Relaxed structures from a DFT study of an adlayer of CN on Si-terminated IrSi(011) (axes b < a < c)

They can include metastable forms and reference structures, such as a clean host or a free molecule. Learned potentials proposed many of the starting structures, and made any amorphous part.

A slab (C16Ir48N16Si48), relaxed in rev-vdW-DF2 with the first 48 atoms held:
128
Lattice="13.176 0 0 -5.5698 11.9409 0 0 0 25" pbc="T T F"
Si 6.923 2.416 6
Si -0.296 2.818 6
Si 2.237 5.401 6
Si 8.194 5.803 6
Si -2.449 8.386 6
Si 3.507 8.788 6
Si 6.04 11.371 6
Si -1.179 11.774 6
Ir 0.398 0.6 6.788
Ir 4.62 2.107 6.788
Ir 8.888 3.585 6.788
Ir -0.066 5.092 6.788
Ir 4.201 6.571 6.788
Ir 8.423 8.078 6.788
Ir -0.485 9.556 6.788
Ir 3.737 11.063 6.788
Ir 6.696 0.194 7.05
Ir 10.963 1.672 7.05
Ir 2.009 3.179 7.05
Ir 6.277 4.657 7.05
Ir -2.677 6.164 7.05
Ir 1.59 7.643 7.05
Ir 5.812 9.15 7.05
Ir -3.096 10.628 7.05
Si 2.703 0.961 7.837
Si 8.66 1.364 7.837
Si 11.193 3.947 7.837
Si 3.973 4.349 7.837
Si 6.506 6.932 7.837
Si -0.713 7.334 7.837
Si 1.82 9.917 7.837
Si 7.777 10.319 7.837
Si 12.434 0.724 8.916
Si 5.215 1.126 8.916
Si 7.747 3.709 8.916
Si 0.528 4.111 8.916
Si 3.061 6.694 8.916
Si 9.018 7.096 8.916
Si -1.625 9.68 8.916
Si 4.331 10.082 8.916
Ir 10.131 0.415 9.704
Ir 1.222 1.894 9.704
Ir 5.444 3.401 9.704
Ir 9.712 4.879 9.704
Ir 0.758 6.386 9.704
Ir 5.025 7.864 9.704
Ir -3.929 9.371 9.704
Ir 0.339 10.849 9.704
Ir 7.516 1.483 9.962
Ir 11.784 2.962 9.966
Ir 2.831 4.471 9.965
Ir 7.1 5.948 9.967
Ir -1.856 7.454 9.963
Ir 2.412 8.933 9.966
Ir 6.634 10.441 9.966
Ir -2.273 11.919 9.967
Si 3.53 2.26 10.727
Si 9.484 2.661 10.73
Si -1.157 5.245 10.728
Si 4.801 5.647 10.728
Si 7.333 8.231 10.726
Si 0.113 8.631 10.728
Si 2.646 11.215 10.727
Si -4.572 11.617 10.727
Si 0.119 2.063 11.817
Si 6.067 2.473 11.817
Si 8.609 5.049 11.818
Si 1.378 5.459 11.818
Si 3.922 8.034 11.818
Si -3.306 8.442 11.817
Si -0.763 11.019 11.818
Si 5.181 11.428 11.817
Ir 6.734 0.271 12.637
Ir 11.016 1.735 12.637
Ir 2.046 3.254 12.634
Ir 6.329 4.72 12.638
Ir -2.642 6.24 12.638
Ir 1.643 7.707 12.64
Ir 5.848 9.225 12.638
Ir -3.043 10.69 12.638
Ir 4.126 1.335 12.797
Ir 8.404 2.818 12.806
Ir -0.561 4.322 12.799
Ir 3.712 5.797 12.799
Ir 7.928 7.307 12.798
Ir -0.971 8.785 12.802
Ir 3.242 10.293 12.8
Ir 7.516 11.767 12.798
Si 8.998 0.616 13.688
Si 1.884 0.95 13.688
Si 4.311 3.599 13.688
Si 10.378 3.931 13.699
Si -0.376 6.586 13.689
Si 5.685 6.921 13.689
Si 8.115 9.571 13.688
Si 1.001 9.908 13.692
C 5.726 0.544 14.311
C 11.691 0.938 14.31
C 1.045 3.528 14.312
C 7 3.923 14.314
C 9.527 6.518 14.309
C 2.315 6.911 14.314
C 4.844 9.501 14.312
C -2.37 9.896 14.313
N 12.14 0.255 15.171
N 4.914 0.659 15.168
N 7.441 3.238 15.177
N 0.241 3.644 15.176
N 2.763 6.225 15.173
N 8.714 6.637 15.166
N -1.921 9.212 15.173
N 4.033 9.622 15.171
N 10.373 3.924 15.406
C 8.989 0.605 15.511
C 1.873 0.926 15.51
C 4.289 3.58 15.509
C -0.396 6.562 15.511
C 5.674 6.897 15.511
C 8.096 9.552 15.51
C 0.992 9.888 15.514
C 10.391 3.829 16.595
N 8.906 0.611 16.674
N 1.899 0.829 16.671
N 4.187 3.565 16.67
N -0.505 6.536 16.672
N 5.702 6.799 16.672
N 7.996 9.537 16.671
N 1.02 9.798 16.676

A slab (C16Ir48N16Si48), relaxed in rev-vdW-DF2 with the first 48 atoms held:
128
Lattice="13.176 0 0 -5.5698 11.9409 0 0 0 25" pbc="T T F"
Si 6.923 2.416 6
Si -0.296 2.818 6
Si 2.237 5.401 6
Si 8.194 5.803 6
Si -2.449 8.386 6
Si 3.507 8.788 6
Si 6.04 11.371 6
Si -1.179 11.774 6
Ir 0.398 0.6 6.788
Ir 4.62 2.107 6.788
Ir 8.888 3.585 6.788
Ir -0.066 5.092 6.788
Ir 4.201 6.571 6.788
Ir 8.423 8.078 6.788
Ir -0.485 9.556 6.788
Ir 3.737 11.063 6.788
Ir 6.696 0.194 7.05
Ir 10.963 1.672 7.05
Ir 2.009 3.179 7.05
Ir 6.277 4.657 7.05
Ir -2.677 6.164 7.05
Ir 1.59 7.643 7.05
Ir 5.812 9.15 7.05
Ir -3.096 10.628 7.05
Si 2.703 0.961 7.837
Si 8.66 1.364 7.837
Si 11.193 3.947 7.837
Si 3.973 4.349 7.837
Si 6.506 6.932 7.837
Si -0.713 7.334 7.837
Si 1.82 9.917 7.837
Si 7.777 10.319 7.837
Si 12.434 0.724 8.916
Si 5.215 1.126 8.916
Si 7.747 3.709 8.916
Si 0.528 4.111 8.916
Si 3.061 6.694 8.916
Si 9.018 7.096 8.916
Si -1.625 9.68 8.916
Si 4.331 10.082 8.916
Ir 10.131 0.415 9.704
Ir 1.222 1.894 9.704
Ir 5.444 3.401 9.704
Ir 9.712 4.879 9.704
Ir 0.758 6.386 9.704
Ir 5.025 7.864 9.704
Ir -3.929 9.371 9.704
Ir 0.339 10.849 9.704
Ir 7.504 1.49 9.906
Ir 7.11 5.938 9.906
Ir -1.869 7.461 9.906
Ir -2.263 11.908 9.906
Ir 11.78 2.961 10.003
Ir 2.831 4.465 10.003
Ir 2.407 8.931 10.003
Ir 6.635 10.435 10.003
Si -1.221 5.273 10.629
Si 4.853 5.601 10.63
Si 2.583 11.243 10.629
Si -4.52 11.571 10.63
Si 3.578 2.225 10.741
Si 9.435 2.69 10.741
Si 7.381 8.195 10.741
Si 0.062 8.661 10.741
Si -0.105 1.837 11.783
Si 6.006 2.277 11.776
Si 8.456 4.912 11.776
Si 1.268 5.159 11.783
Si 3.698 7.807 11.783
Si -3.367 8.247 11.776
Si -0.917 10.883 11.776
Si 5.071 11.129 11.783
Ir 6.751 0.019 12.447
Ir 6.095 4.633 12.448
Ir -2.622 5.989 12.447
Ir -3.278 10.604 12.448
Ir 10.662 1.517 12.484
Ir 1.996 2.841 12.483
Ir 1.289 7.488 12.483
Ir 5.799 8.811 12.483
Ir -0.581 4.03 12.654
Ir 3.456 5.655 12.655
Ir 3.222 10.001 12.655
Ir 7.259 11.625 12.655
Ir 4.18 1.156 12.919
Ir 8.212 2.784 12.919
Ir 7.983 7.126 12.918
Ir -1.161 8.755 12.919
Si 8.765 0.425 13.642
Si 1.808 0.661 13.642
Si -0.608 6.396 13.642
Si 5.612 6.631 13.642
Si 5.039 3.199 14.086
Si 9.701 4.426 14.085
Si 8.841 9.169 14.085
Si 0.328 10.396 14.085
C 10.831 2.386 14.18
C 2.712 3.361 14.18
C 1.458 8.356 14.18
C 6.514 9.331 14.18
C 12.391 0.281 14.493
C 0.146 3.886 14.492
C 3.018 6.252 14.493
C 3.949 9.855 14.492
C 4.472 0.216 14.592
C 7.237 2.65 14.592
C 8.275 6.186 14.592
C -2.137 8.621 14.592
N 10.645 3.221 15.032
N 3.548 3.545 15.032
N 1.272 9.192 15.032
N 7.35 9.515 15.031
N 6.268 2.716 15.304
N 8.744 5.337 15.304
N -3.105 8.687 15.304
N -0.629 11.307 15.304
C 8.763 0.436 15.48
C 1.82 0.663 15.48
C -0.611 6.407 15.48
C 5.622 6.633 15.48
N 12.045 0.591 15.571
N 0.574 3.705 15.57
N 2.671 6.562 15.571
N 4.376 9.672 15.571
N 2.034 0.555 16.621
N 8.576 0.583 16.621
N 5.835 6.525 16.622
N -0.8 6.555 16.621

A slab (C16Ir48N16Si48), relaxed in rev-vdW-DF2 with the first 48 atoms held:
128
Lattice="13.176 0 0 -5.5698 11.9409 0 0 0 25" pbc="T T F"
Si 6.923 2.416 6
Si -0.296 2.818 6
Si 2.237 5.401 6
Si 8.194 5.803 6
Si -2.449 8.386 6
Si 3.507 8.788 6
Si 6.04 11.371 6
Si -1.179 11.774 6
Ir 0.398 0.6 6.788
Ir 4.62 2.107 6.788
Ir 8.888 3.585 6.788
Ir -0.066 5.092 6.788
Ir 4.201 6.571 6.788
Ir 8.423 8.078 6.788
Ir -0.485 9.556 6.788
Ir 3.737 11.063 6.788
Ir 6.696 0.194 7.05
Ir 10.963 1.672 7.05
Ir 2.009 3.179 7.05
Ir 6.277 4.657 7.05
Ir -2.677 6.164 7.05
Ir 1.59 7.643 7.05
Ir 5.812 9.15 7.05
Ir -3.096 10.628 7.05
Si 2.703 0.961 7.837
Si 8.66 1.364 7.837
Si 11.193 3.947 7.837
Si 3.973 4.349 7.837
Si 6.506 6.932 7.837
Si -0.713 7.334 7.837
Si 1.82 9.917 7.837
Si 7.777 10.319 7.837
Si 12.434 0.724 8.916
Si 5.215 1.126 8.916
Si 7.747 3.709 8.916
Si 0.528 4.111 8.916
Si 3.061 6.694 8.916
Si 9.018 7.096 8.916
Si -1.625 9.68 8.916
Si 4.331 10.082 8.916
Ir 10.131 0.415 9.704
Ir 1.222 1.894 9.704
Ir 5.444 3.401 9.704
Ir 9.712 4.879 9.704
Ir 0.758 6.386 9.704
Ir 5.025 7.864 9.704
Ir -3.929 9.371 9.704
Ir 0.339 10.849 9.704
Ir 2.823 4.455 9.927
Ir 6.632 10.433 9.948
Ir 7.525 1.496 9.981
Ir -1.366 2.994 10.039
Ir 7.093 5.944 9.966
Ir -1.853 7.481 9.959
Ir 2.424 8.943 9.989
Ir -2.272 11.927 9.978
Si 9.509 2.65 10.727
Si -1.161 5.296 10.658
Si 7.335 8.224 10.725
Si 0.128 8.637 10.72
Si 2.65 11.229 10.717
Si -4.572 11.602 10.742
Si 3.509 2.273 10.779
Si 4.783 5.633 10.75
Si 6.064 2.474 11.826
Si 8.6 5.028 11.81
Si 1.415 5.422 11.809
Si 3.945 8.01 11.827
Si -3.31 8.451 11.819
Si -0.757 11.018 11.822
Si 5.196 11.417 11.817
Si 0.178 2.017 11.853
Ir 6.753 0.26 12.629
Ir 2.137 3.27 12.636
Ir -2.619 6.22 12.57
Ir 1.636 7.651 12.637
Ir 5.884 9.233 12.632
Ir 11.024 1.675 12.675
Ir -0.59 4.17 12.717
Ir 6.346 4.715 12.665
Ir -3.022 10.681 12.668
Ir 4.157 1.315 12.827
Ir 8.41 2.791 12.784
Ir 7.949 7.289 12.792
Ir -0.964 8.769 12.78
Ir 3.236 10.223 12.758
Ir 7.562 11.77 12.838
Ir 3.769 5.83 12.859
Si -0.386 6.549 13.608
Si 9.01 0.576 13.664
Si 1.929 0.932 13.722
Si 4.348 3.602 13.72
Si 10.377 3.904 13.666
Si 5.724 6.934 13.72
Si 8.134 9.555 13.703
Si 1.005 9.885 13.67
C 5.765 0.527 14.318
C 11.703 0.892 14.345
C 0.513 3.795 14.303
C 7.059 3.928 14.321
C 9.571 6.477 14.269
C 2.347 6.93 14.331
C 4.856 9.498 14.293
C -2.345 9.851 14.323
N 1.498 3.551 14.931
N 8.783 6.582 15.15
N 4.013 9.616 15.122
N 12.16 0.231 15.218
N 4.966 0.645 15.189
N 7.553 3.251 15.163
N 2.82 6.327 15.236
N -1.897 9.134 15.157
C -0.379 6.442 15.429
C 8.983 0.551 15.486
C 1.905 0.877 15.542
C 4.425 3.588 15.541
C 10.461 3.894 15.487
C 5.747 6.938 15.541
C 8.131 9.511 15.524
C 0.997 9.853 15.492
N 8.882 0.554 16.647
N 10.623 3.765 16.634
N -0.44 6.357 16.59
N 1.93 0.723 16.698
N 4.458 3.599 16.706
N 5.791 6.873 16.704
N 8.056 9.486 16.687
N 1.018 9.741 16.652

A slab (C18Ir48N18Si48), relaxed in rev-vdW-DF2 with the first 48 atoms held:
132
Lattice="13.176 0 0 -5.5698 11.9409 0 0 0 25" pbc="T T F"
Si 6.923 2.416 6
Si -0.296 2.818 6
Si 2.237 5.401 6
Si 8.194 5.803 6
Si -2.449 8.386 6
Si 3.507 8.788 6
Si 6.04 11.371 6
Si -1.179 11.774 6
Ir 0.398 0.6 6.788
Ir 4.62 2.107 6.788
Ir 8.888 3.585 6.788
Ir -0.066 5.092 6.788
Ir 4.201 6.571 6.788
Ir 8.423 8.078 6.788
Ir -0.485 9.556 6.788
Ir 3.737 11.063 6.788
Ir 6.696 0.194 7.05
Ir 10.963 1.672 7.05
Ir 2.009 3.179 7.05
Ir 6.277 4.657 7.05
Ir -2.677 6.164 7.05
Ir 1.59 7.643 7.05
Ir 5.812 9.15 7.05
Ir -3.096 10.628 7.05
Si 2.703 0.961 7.837
Si 8.66 1.364 7.837
Si 11.193 3.947 7.837
Si 3.973 4.349 7.837
Si 6.506 6.932 7.837
Si -0.713 7.334 7.837
Si 1.82 9.917 7.837
Si 7.777 10.319 7.837
Si 12.434 0.724 8.916
Si 5.215 1.126 8.916
Si 7.747 3.709 8.916
Si 0.528 4.111 8.916
Si 3.061 6.694 8.916
Si 9.018 7.096 8.916
Si -1.625 9.68 8.916
Si 4.331 10.082 8.916
Ir 10.131 0.415 9.704
Ir 1.222 1.894 9.704
Ir 5.444 3.401 9.704
Ir 9.712 4.879 9.704
Ir 0.758 6.386 9.704
Ir 5.025 7.864 9.704
Ir -3.929 9.371 9.704
Ir 0.339 10.849 9.704
Ir 7.497 1.456 9.876
Ir 2.816 4.481 9.878
Ir -1.884 7.429 9.874
Ir 6.624 10.453 9.923
Ir 11.779 2.946 10.024
Ir 7.086 5.947 10.024
Ir 2.394 8.905 10
Ir -2.286 11.925 10.02
Si 7.322 8.26 10.647
Si 3.524 2.293 10.652
Si 9.462 2.612 10.727
Si -1.125 5.248 10.686
Si 4.772 5.621 10.75
Si 2.689 11.193 10.727
Si 0.081 8.574 10.776
Si -4.577 11.583 10.754
Si 0.066 1.981 11.768
Si 5.998 2.353 11.796
Si 8.471 4.87 11.81
Si 1.404 5.482 11.802
Si 3.833 7.987 11.804
Si -3.362 8.301 11.778
Si -0.899 10.882 11.811
Si 5.218 11.435 11.811
Ir 2.099 3.257 12.334
Ir -2.69 6.043 12.341
Ir 6.67 0.1 12.355
Ir 5.859 9.193 12.474
Ir 6.223 4.516 12.723
Ir 7.831 7.047 12.694
Ir -3.153 10.454 12.686
Ir 3.959 1.084 12.752
Ir 8.48 2.8 12.798
Ir 3.74 5.816 12.842
Ir 7.599 11.79 12.847
Ir 10.973 1.616 12.884
Ir -0.556 4.247 12.876
Ir -0.832 8.861 12.904
Ir 3.268 10.292 12.873
Ir 1.57 7.598 12.954
Si 4.21 3.462 13.589
Si 8.028 9.431 13.613
Si 10.335 3.941 13.736
Si 5.707 6.786 13.743
Si 1.034 9.964 13.79
C 7.252 0.868 13.99
C -2.096 6.673 14.03
Si 1.912 0.713 14.086
C 0.533 3.236 14.116
C 4.863 9.266 14.178
Si 9.496 0.267 14.28
Si 0.167 6.137 14.316
C 11.956 0.997 14.45
N 1.416 2.48 14.438
C -2.345 9.886 14.39
C 2.589 6.948 14.488
C 4.674 0.854 14.589
C 6.826 4.112 14.554
C 8.499 6.807 14.556
N 8.045 1.291 14.799
N -1.332 6.955 14.918
N 4.065 9.261 15.062
N 7.884 9.487 15.316
N 12.508 0.555 15.402
C 3.979 3.496 15.402
N 3.115 6.395 15.396
N -1.858 9.587 15.424
N 5.19 0.715 15.633
N 7.181 3.889 15.649
C 10.379 3.963 15.558
N 8.977 6.633 15.612
C 5.774 6.913 15.564
C 1.095 10.056 15.609
C 2.094 0.264 15.852
C 0.631 5.385 15.919
C 4.329 11.771 16.011
N 3.705 3.548 16.535
C 7.677 9.612 16.486
N 10.563 3.772 16.694
N 5.893 6.99 16.72
N 1.26 9.955 16.759
N 0.723 4.81 16.93
N 2.2 0.032 16.988
N 4.437 11.596 17.158

A slab (C18Ir48N18Si48), relaxed in rev-vdW-DF2 with the first 48 atoms held:
132
Lattice="13.176 0 0 -5.5698 11.9409 0 0 0 25" pbc="T T F"
Si 6.923 2.416 6
Si -0.296 2.818 6
Si 2.237 5.401 6
Si 8.194 5.803 6
Si -2.449 8.386 6
Si 3.507 8.788 6
Si 6.04 11.371 6
Si -1.179 11.774 6
Ir 0.398 0.6 6.788
Ir 4.62 2.107 6.788
Ir 8.888 3.585 6.788
Ir -0.066 5.092 6.788
Ir 4.201 6.571 6.788
Ir 8.423 8.078 6.788
Ir -0.485 9.556 6.788
Ir 3.737 11.063 6.788
Ir 6.696 0.194 7.05
Ir 10.963 1.672 7.05
Ir 2.009 3.179 7.05
Ir 6.277 4.657 7.05
Ir -2.677 6.164 7.05
Ir 1.59 7.643 7.05
Ir 5.812 9.15 7.05
Ir -3.096 10.628 7.05
Si 2.703 0.961 7.837
Si 8.66 1.364 7.837
Si 11.193 3.947 7.837
Si 3.973 4.349 7.837
Si 6.506 6.932 7.837
Si -0.713 7.334 7.837
Si 1.82 9.917 7.837
Si 7.777 10.319 7.837
Si 12.434 0.724 8.916
Si 5.215 1.126 8.916
Si 7.747 3.709 8.916
Si 0.528 4.111 8.916
Si 3.061 6.694 8.916
Si 9.018 7.096 8.916
Si -1.625 9.68 8.916
Si 4.331 10.082 8.916
Ir 10.131 0.415 9.704
Ir 1.222 1.894 9.704
Ir 5.444 3.401 9.704
Ir 9.712 4.879 9.704
Ir 0.758 6.386 9.704
Ir 5.025 7.864 9.704
Ir -3.929 9.371 9.704
Ir 0.339 10.849 9.704
Ir 7.497 1.456 9.876
Ir 2.816 4.481 9.878
Ir -1.884 7.429 9.874
Ir 6.624 10.452 9.922
Ir 11.779 2.945 10.023
Ir 7.086 5.947 10.024
Ir 2.393 8.904 10.001
Ir -2.286 11.925 10.02
Si 7.322 8.259 10.647
Si 3.524 2.294 10.652
Si 9.462 2.613 10.726
Si -1.126 5.247 10.686
Si 2.689 11.193 10.726
Si 4.772 5.621 10.75
Si 0.081 8.573 10.777
Si -4.577 11.583 10.753
Si 0.065 1.981 11.768
Si 5.999 2.354 11.796
Si 8.47 4.87 11.81
Si 1.404 5.482 11.801
Si 3.833 7.985 11.804
Si -3.363 8.301 11.778
Si -0.899 10.882 11.811
Si 5.218 11.434 11.811
Ir 2.098 3.257 12.334
Ir -2.691 6.043 12.34
Ir 6.669 0.1 12.355
Ir 5.858 9.193 12.472
Ir 6.222 4.516 12.725
Ir 7.829 7.047 12.695
Ir -3.153 10.454 12.686
Ir 3.958 1.085 12.752
Ir 8.479 2.798 12.796
Ir 3.739 5.816 12.842
Ir 7.598 11.79 12.845
Ir 10.972 1.617 12.881
Ir -0.556 4.249 12.877
Ir -0.833 8.861 12.906
Ir 3.267 10.291 12.871
Ir 1.567 7.597 12.956
Si 4.208 3.462 13.589
Si 8.027 9.431 13.612
Si 10.334 3.94 13.734
Si 5.706 6.787 13.744
Si 1.034 9.966 13.79
C 7.251 0.868 13.991
C -2.098 6.673 14.029
Si 1.91 0.713 14.085
C 0.534 3.237 14.116
C 4.861 9.265 14.176
Si 9.495 0.266 14.276
Si 0.164 6.138 14.318
N 1.414 2.479 14.438
C -2.346 9.888 14.391
C 11.954 1.002 14.451
C 2.586 6.945 14.488
C 4.674 0.856 14.589
C 6.82 4.112 14.557
C 8.497 6.807 14.557
N 8.045 1.292 14.798
N -1.335 6.958 14.917
N 4.063 9.259 15.06
N 7.879 9.489 15.314
N 12.508 0.564 15.403
C 3.973 3.497 15.403
N 3.112 6.394 15.399
N -1.858 9.59 15.424
N 5.19 0.719 15.633
C 10.374 3.962 15.556
N 8.974 6.633 15.613
C 5.771 6.916 15.565
C 1.097 10.06 15.608
N 7.171 3.888 15.654
C 2.094 0.263 15.851
C 0.622 5.39 15.925
C 4.327 11.77 16.007
N 3.69 3.549 16.533
C 7.679 9.613 16.486
N 10.552 3.769 16.693
N 5.889 6.995 16.721
N 1.262 9.964 16.759
N 0.709 4.822 16.939
N 2.201 0.033 16.987
N 4.434 11.595 17.154

A slab (C18Ir48N18Si48), relaxed in rev-vdW-DF2 with the first 48 atoms held:
132
Lattice="13.176 0 0 -5.5698 11.9409 0 0 0 25" pbc="T T F"
Si 6.923 2.416 6
Si -0.296 2.818 6
Si 2.237 5.401 6
Si 8.194 5.803 6
Si -2.449 8.386 6
Si 3.507 8.788 6
Si 6.04 11.371 6
Si -1.179 11.774 6
Ir 0.398 0.6 6.788
Ir 4.62 2.107 6.788
Ir 8.888 3.585 6.788
Ir -0.066 5.092 6.788
Ir 4.201 6.571 6.788
Ir 8.423 8.078 6.788
Ir -0.485 9.556 6.788
Ir 3.737 11.063 6.788
Ir 6.696 0.194 7.05
Ir 10.963 1.672 7.05
Ir 2.009 3.179 7.05
Ir 6.277 4.657 7.05
Ir -2.677 6.164 7.05
Ir 1.59 7.643 7.05
Ir 5.812 9.15 7.05
Ir -3.096 10.628 7.05
Si 2.703 0.961 7.837
Si 8.66 1.364 7.837
Si 11.193 3.947 7.837
Si 3.973 4.349 7.837
Si 6.506 6.932 7.837
Si -0.713 7.334 7.837
Si 1.82 9.917 7.837
Si 7.777 10.319 7.837
Si 12.434 0.724 8.916
Si 5.215 1.126 8.916
Si 7.747 3.709 8.916
Si 0.528 4.111 8.916
Si 3.061 6.694 8.916
Si 9.018 7.096 8.916
Si -1.625 9.68 8.916
Si 4.331 10.082 8.916
Ir 10.131 0.415 9.704
Ir 1.222 1.894 9.704
Ir 5.444 3.401 9.704
Ir 9.712 4.879 9.704
Ir 0.758 6.386 9.704
Ir 5.025 7.864 9.704
Ir -3.929 9.371 9.704
Ir 0.339 10.849 9.704
Ir 7.497 1.456 9.877
Ir 2.817 4.48 9.878
Ir -1.884 7.429 9.875
Ir 6.624 10.453 9.923
Ir 11.778 2.946 10.026
Ir 7.087 5.948 10.023
Ir 2.394 8.905 9.999
Ir -2.286 11.924 10.02
Si 7.323 8.26 10.647
Si 3.525 2.292 10.652
Si 9.46 2.611 10.732
Si -1.127 5.249 10.685
Si 4.773 5.621 10.746
Si 2.689 11.193 10.727
Si 0.082 8.575 10.774
Si -4.577 11.583 10.754
Si 0.064 1.979 11.766
Si 5.998 2.351 11.796
Si 8.473 4.874 11.809
Si 1.406 5.48 11.8
Si 3.833 7.99 11.804
Si -3.36 8.303 11.779
Si -0.901 10.883 11.811
Si 5.217 11.437 11.812
Ir 2.099 3.254 12.334
Ir -2.687 6.045 12.344
Ir 6.668 0.098 12.355
Ir 5.859 9.194 12.474
Ir 6.221 4.514 12.723
Ir 7.833 7.049 12.694
Ir -3.153 10.455 12.69
Ir 3.96 1.088 12.757
Ir 8.484 2.809 12.808
Ir 3.739 5.818 12.835
Ir 7.598 11.79 12.847
Ir 10.97 1.616 12.889
Ir -0.554 4.244 12.871
Ir 1.572 7.599 12.95
Ir -0.835 8.858 12.899
Ir 3.27 10.294 12.874
Si 4.203 3.468 13.593
Si 8.028 9.431 13.615
Si 10.341 3.944 13.74
Si 5.706 6.786 13.738
Si 1.033 9.957 13.789
C 7.244 0.859 13.994
C -2.094 6.67 14.038
Si 1.913 0.711 14.086
C 0.529 3.231 14.113
C 4.869 9.272 14.181
Si 9.494 0.267 14.285
Si 0.172 6.135 14.308
N 1.41 2.475 14.439
C -2.347 9.881 14.393
C 11.956 0.991 14.451
C 6.864 4.11 14.54
C 2.593 6.966 14.492
C 4.673 0.841 14.591
C 8.505 6.814 14.555
N 8.036 1.281 14.803
N -1.324 6.942 14.923
N 4.078 9.274 15.07
N 4.008 3.524 15.294
N 7.88 9.489 15.317
N 12.508 0.544 15.401
N 3.112 6.435 15.416
N -1.866 9.578 15.427
N 5.182 0.695 15.638
N 7.243 3.896 15.629
C 10.398 3.969 15.562
N 8.988 6.646 15.609
C 5.777 6.906 15.56
C 1.095 10.047 15.608
C 2.092 0.266 15.855
C 0.655 5.368 15.902
C 4.328 11.78 16.019
C 3.85 3.589 16.476
C 7.681 9.608 16.489
N 10.597 3.781 16.696
N 5.904 6.966 16.717
N 1.261 9.942 16.758
N 0.776 4.771 16.896
N 2.198 0.047 16.993
N 4.435 11.615 17.167

A slab (C20Ir48N20Si48), relaxed in rev-vdW-DF2 with the first 48 atoms held:
136
Lattice="13.176 0 0 -5.5698 11.9409 0 0 0 25" pbc="T T F"
Si 6.923 2.416 6
Si -0.296 2.818 6
Si 2.237 5.401 6
Si 8.194 5.803 6
Si -2.449 8.386 6
Si 3.507 8.788 6
Si 6.04 11.371 6
Si -1.179 11.774 6
Ir 0.398 0.6 6.788
Ir 4.62 2.107 6.788
Ir 8.888 3.585 6.788
Ir -0.066 5.092 6.788
Ir 4.201 6.571 6.788
Ir 8.423 8.078 6.788
Ir -0.485 9.556 6.788
Ir 3.737 11.063 6.788
Ir 6.696 0.194 7.05
Ir 10.963 1.672 7.05
Ir 2.009 3.179 7.05
Ir 6.277 4.657 7.05
Ir -2.677 6.164 7.05
Ir 1.59 7.643 7.05
Ir 5.812 9.15 7.05
Ir -3.096 10.628 7.05
Si 2.703 0.961 7.837
Si 8.66 1.364 7.837
Si 11.193 3.947 7.837
Si 3.973 4.349 7.837
Si 6.506 6.932 7.837
Si -0.713 7.334 7.837
Si 1.82 9.917 7.837
Si 7.777 10.319 7.837
Si 12.434 0.724 8.916
Si 5.215 1.126 8.916
Si 7.747 3.709 8.916
Si 0.528 4.111 8.916
Si 3.061 6.694 8.916
Si 9.018 7.096 8.916
Si -1.625 9.68 8.916
Si 4.331 10.082 8.916
Ir 10.131 0.415 9.704
Ir 1.222 1.894 9.704
Ir 5.444 3.401 9.704
Ir 9.712 4.879 9.704
Ir 0.758 6.386 9.704
Ir 5.025 7.864 9.704
Ir -3.929 9.371 9.704
Ir 0.339 10.849 9.704
Ir 7.483 1.454 9.874
Ir 2.792 4.449 9.863
Ir -1.898 7.445 9.87
Ir 6.599 10.427 9.887
Ir 11.771 2.944 9.994
Ir 7.095 5.929 10.003
Ir 2.417 8.917 9.976
Ir -2.28 11.899 9.996
Si 0.109 8.591 10.639
Si 3.544 2.269 10.659
Si 9.469 2.584 10.684
Si -1.175 5.278 10.659
Si 4.777 5.601 10.673
Si 7.327 8.255 10.668
Si 2.668 11.21 10.694
Si -4.576 11.553 10.668
Si -0.097 1.818 11.787
Si 5.963 2.362 11.8
Si 8.471 4.823 11.8
Si 1.192 5.347 11.827
Si 3.805 7.89 11.832
Si -0.934 10.858 11.818
Si 5.081 11.313 11.836
Si -3.476 8.344 11.878
Ir 1.929 3.034 12.302
Ir 6.642 0.069 12.357
Ir -2.654 6.051 12.407
Ir 5.84 9.039 12.424
Ir -0.707 3.953 12.642
Ir 1.543 7.56 12.551
Ir -1.06 8.66 12.594
Ir -3.161 10.564 12.646
Ir 8.382 2.689 12.703
Ir 3.686 5.704 12.678
Ir 7.812 6.937 12.66
Ir 7.463 11.632 12.66
Ir 4.021 1.187 12.823
Ir 6.196 4.5 12.835
Ir 10.865 1.522 12.898
Ir 3.152 10.126 12.873
Si 1.694 0.917 13.594
Si 10.2 3.881 13.626
Si 5.523 6.835 13.613
Si 0.807 9.806 13.574
C 2.62 3.805 13.875
C 7.31 0.736 13.993
C -1.823 6.66 14.031
C 6.564 9.54 14.119
Si 9.532 0.033 14.245
Si 4.802 3.076 14.182
C 1.479 7.018 14.337
C -0.2 4.191 14.449
C 8.35 7.178 14.454
C -3.33 10.145 14.455
C 4.321 0.291 14.586
C 7.091 4.433 14.567
C 3.356 9.22 14.646
C 11.676 1.544 14.673
N 3.372 4.178 14.754
N 8.082 1.05 14.87
N -1.393 6.797 15.143
N 6.977 9.661 15.235
C 1.691 1.277 15.397
C 10.226 4.204 15.443
C 5.552 6.948 15.45
C 0.456 9.628 15.379
N 1.347 6.706 15.482
N 7.589 4.438 15.629
N 0.04 4.477 15.582
N 8.603 7.468 15.587
N -3.528 9.926 15.617
N -1.074 11.739 15.632
N 3.438 8.706 15.693
N 12.101 1.603 15.764
C 5.352 2.617 15.87
C 4.577 11.463 15.903
Si -0.137 6.119 16.158
Si 8.28 9.054 16.222
N 0.162 9.104 16.378
N 1.849 1.617 16.5
N 10.52 4.574 16.507
N 5.807 7.013 16.584
N 5.604 2.396 16.985
N 4.916 11.158 16.972
C -0.353 6.321 17.927
C 8.022 9.183 17.991
N -0.479 6.441 19.076
N 7.903 9.277 19.143
